Relaxed surfaces of ScMgMo (P4/nmm)

Miller indices refer to the conventional cell with roughly a = 3.2 Å, c = 11.8 Å. A slab's termination, or an adsorbate's site, needn't be the most stable one. Unless it was free, the lattice is the bulk crystal's, which may come from another functional.

A (001) slab (2 Mg, 2 Mo and 2 Sc atoms), relaxed in RPBE:
6
Lattice="3.2493 0 0 0 3.2493 0 0 0 24.6734" pbc="T T F"
Mg 2.437 2.437 7.516
Sc 0.812 0.812 9.829
Mo 2.437 2.437 11.645
Mo 0.812 0.812 13.029
Sc 2.437 2.437 14.844
Mg 0.812 0.812 17.157

A (001) slab with O added as an adsorbate (8 Mg, 8 Mo, 1 O and 8 Sc atoms), relaxed in RPBE with the first 16 atoms held:
25
Lattice="6.4986 0 0 0 6.4986 0 0 0 24.6734" pbc="T T F"
Mg 2.437 2.437 6.266
Mg 5.686 2.437 6.266
Mg 2.437 5.686 6.266
Mg 5.686 5.686 6.266
Sc 0.812 0.812 8.579
Sc 4.062 0.812 8.579
Sc 0.812 4.062 8.579
Sc 4.062 4.062 8.579
Mo 2.437 2.437 10.395
Mo 5.686 2.437 10.395
Mo 2.437 5.686 10.395
Mo 5.686 5.686 10.395
Mo 0.812 0.812 11.779
Mo 4.062 0.812 11.779
Mo 0.812 4.062 11.779
Mo 4.062 4.062 11.779
Sc 2.437 2.437 13.52
Sc 5.686 5.686 13.52
Sc 5.686 2.437 13.641
Sc 2.437 5.686 13.577
O 2.437 5.686 15.79
Mg 0.857 0.768 15.865
Mg 4.017 0.768 15.865
Mg 0.857 4.106 15.865
Mg 4.017 4.106 15.865
